Relaxed crystal structures

BiScIrO6 (P-6c2), relaxed in r2SCAN+rVV10:
{"group": "P-6c2", "cell": {"a": 5.217, "c": 10.048}, "sites": [["Bi", "2b", 0, 0, 0.25], ["Sc", "2c", "1/3", "2/3", 0], ["Ir", "2e", "2/3", "1/3", 0], ["O", "12l", 0.3692, 0.0213, 0.1087]]}

BiScIrO6 (P-31c), relaxed in r2SCAN+rVV10:
{"group": "P-31c", "cell": {"a": 5.283, "c": 9.614}, "sites": [["Bi", "2b", 0, 0, 0], ["Sc", "2c", "1/3", "2/3", 0.25], ["Ir", "2d", "2/3", "1/3", 0.25], ["O", "12i", 0.3742, 0.022, 0.3632]]}

BiScIrO6 (Pna21), relaxed in r2SCAN+rVV10:
{"group": "Pna2_1", "cell": {"a": 11.044, "b": 5.368, "c": 7.544}, "sites": [["Bi", "4a", 0.4511, 0.058, 0.245], ["Ir", "4a", 0.3658, 0.5595, 0.4921], ["Sc", "4a", 0.354, 0.5577, 0.9874], ["O", "4a", 0.2944, 0.8646, 0.4193], ["O", "4a", 0.2838, 0.9033, 0.0482], ["O", "4a", 0.5195, 0.7329, 0.4471], ["O", "4a", 0.5315, 0.7352, 0.0294], ["O", "4a", 0.6183, 0.3236, 0.2286], ["O", "4a", 0.3548, 0.4353, 0.2508]]}

BiScIrO6 (P42nm), relaxed in r2SCAN+rVV10:
{"group": "P4_2nm", "cell": {"a": 4.765, "c": 9.757}, "sites": [["Ir", "2a", 0, 0, 0], ["Bi", "2a", 0, 0, 0.3334], ["Sc", "2a", 0, 0, 0.6672], ["O", "4c", 0.2887, 0.2887, 0.0059], ["O", "4c", 0.318, 0.318, 0.3387], ["O", "4c", 0.3089, 0.3089, 0.6508]]}

BiScIrO6 (Pnc2), relaxed in r2SCAN+rVV10:
{"group": "Pnc2", "cell": {"a": 5.37, "b": 4.74, "c": 17.404}, "sites": [["Ir", "2a", 0, 0, 0.059], ["Ir", "2b", 0.5, 0, 0.2927], ["Bi", "2a", 0, 0, 0.3957], ["Bi", "2b", 0.5, 0, 0.6225], ["Sc", "2a", 0, 0, 0.7308], ["Sc", "2b", 0.5, 0, 0.9546], ["O", "4c", 0.1318, 0.2514, 0.1345], ["O", "4c", 0.1714, 0.276, 0.4776], ["O", "4c", 0.1928, 0.2715, 0.8006], ["O", "4c", 0.3284, 0.7528, 0.2211], ["O", "4c", 0.3037, 0.7141, 0.5428], ["O", "4c", 0.3493, 0.7232, 0.875]]}

BiScIrO6 (P212121), relaxed in r2SCAN+rVV10:
{"group": "P2_12_12_1", "cell": {"a": 14.171, "b": 4.793, "c": 6.508}, "sites": [["Ir", "4a", 0.2497, -0.0015, 0.8737], ["Bi", "4a", 0.4087, 0.4823, 0.1217], ["Sc", "4a", 0.4197, 0.507, 0.6267], ["O", "4a", 0.339, 0.2941, 0.8513], ["O", "4a", 0.3383, 0.2975, 0.3974], ["O", "4a", 0.3192, 0.8635, 0.1238], ["O", "4a", 0.3075, 0.8158, 0.6239], ["O", "4a", 0.5216, 0.1853, 0.1292], ["O", "4a", 0.5194, 0.1832, 0.6218]]}

BiScIrO6 (P21/c), relaxed in r2SCAN+rVV10:
{"group": "P2_1/n", "cell": {"a": 5.418, "b": 11.086, "c": 7.545, "beta": 91.05}, "sites": [["Bi", "4e", 0.0616, 0.4557, 0.2304], ["Ir", "4e", 0.5638, 0.3634, 0.4976], ["Sc", "4e", 0.5511, 0.3572, 0.9915], ["O", "4e", 0.8624, 0.2953, 0.4309], ["O", "4e", 0.8958, 0.2787, 0.0575], ["O", "4e", 0.7128, 0.5248, 0.4529], ["O", "4e", 0.7493, 0.5231, 0.0325], ["O", "4e", 0.3155, 0.6202, 0.2629], ["O", "4e", 0.4376, 0.3558, 0.2576]]}

BiScIrO6 (P321), relaxed in r2SCAN+rVV10:
{"group": "P321", "cell": {"a": 8.889, "c": 5.028}, "sites": [["Bi", "3e", 0.3741, 0, 0], ["Sc", "3f", 0.7088, 0, 0.5], ["Ir", "1a", 0, 0, 0], ["Ir", "2d", "1/3", "2/3", 0.4939], ["O", "6g", 0.1113, 0.9054, 0.7814], ["O", "6g", 0.4047, 0.5344, 0.7069], ["O", "6g", 0.2234, 0.7654, 0.2764]]}

BiScIrO6 (P2), relaxed in r2SCAN+rVV10:
{"group": "P2", "cell": {"a": 5.215, "b": 9.026, "c": 4.773, "beta": 90.16}, "sites": [["Ir", "1a", 0, 0, 0], ["Ir", "1d", 0.5, 0.4844, 0.5], ["Bi", "1a", 0, 0.3512, 0], ["Bi", "1c", 0.5, 0.7979, 0], ["Sc", "1b", 0, 0.6856, 0.5], ["Sc", "1d", 0.5, 0.1372, 0.5], ["O", "2e", 0.3104, 0.9892, 0.2297], ["O", "2e", 0.8367, 0.1512, 0.2211], ["O", "2e", 0.849, 0.8405, 0.2271], ["O", "2e", 0.8024, 0.5127, 0.2746], ["O", "2e", 0.323, 0.6398, 0.2717], ["O", "2e", 0.3505, 0.3256, 0.2835]]}

BiScIrO6 (P321), relaxed in r2SCAN+rVV10:
{"group": "P321", "cell": {"a": 9.104, "c": 4.786}, "sites": [["Bi", "3e", 0.3651, 0, 0], ["Ir", "3f", 0.6884, 0, 0.5], ["Sc", "1a", 0, 0, 0], ["Sc", "2d", "1/3", "2/3", 0.501], ["O", "6g", 0.7856, 0.9087, 0.7437], ["O", "6g", 0.479, 0.8875, 0.7255], ["O", "6g", 0.5623, 0.7949, 0.2799]]}

BiScIrO6 (P312), relaxed in r2SCAN+rVV10:
{"group": "P312", "cell": {"a": 10.426, "c": 4.896}, "sites": [["Ir", "1a", 0, 0, 0], ["Ir", "3k", 0.5046, 0.4954, 0.5], ["Bi", "3j", 0.1808, 0.8192, 0], ["Bi", "1e", "2/3", "1/3", 0], ["Sc", "3k", 0.8482, 0.1518, 0.5], ["Sc", "1d", "1/3", "2/3", 0.5], ["O", "6l", 0.1529, -0.0016, 0.2221], ["O", "6l", 0.6639, 0.5133, 0.2798], ["O", "6l", 0.4821, 0.6363, 0.2719], ["O", "6l", 0.3492, 0.3396, 0.2837]]}

BiScIrO6 (P21212), relaxed in r2SCAN+rVV10:
{"group": "P2_12_12", "cell": {"a": 5.005, "b": 5.105, "c": 8.951}, "sites": [["Bi", "2a", 0, 0, 0.1223], ["Sc", "2b", 0, 0.5, 0.5369], ["Ir", "2a", 0, 0, 0.7507], ["O", "4c", 0.2151, 0.3035, 0.7233], ["O", "4c", 0.2149, 0.8559, 0.9076], ["O", "4c", 0.223, 0.8267, 0.5972]]}
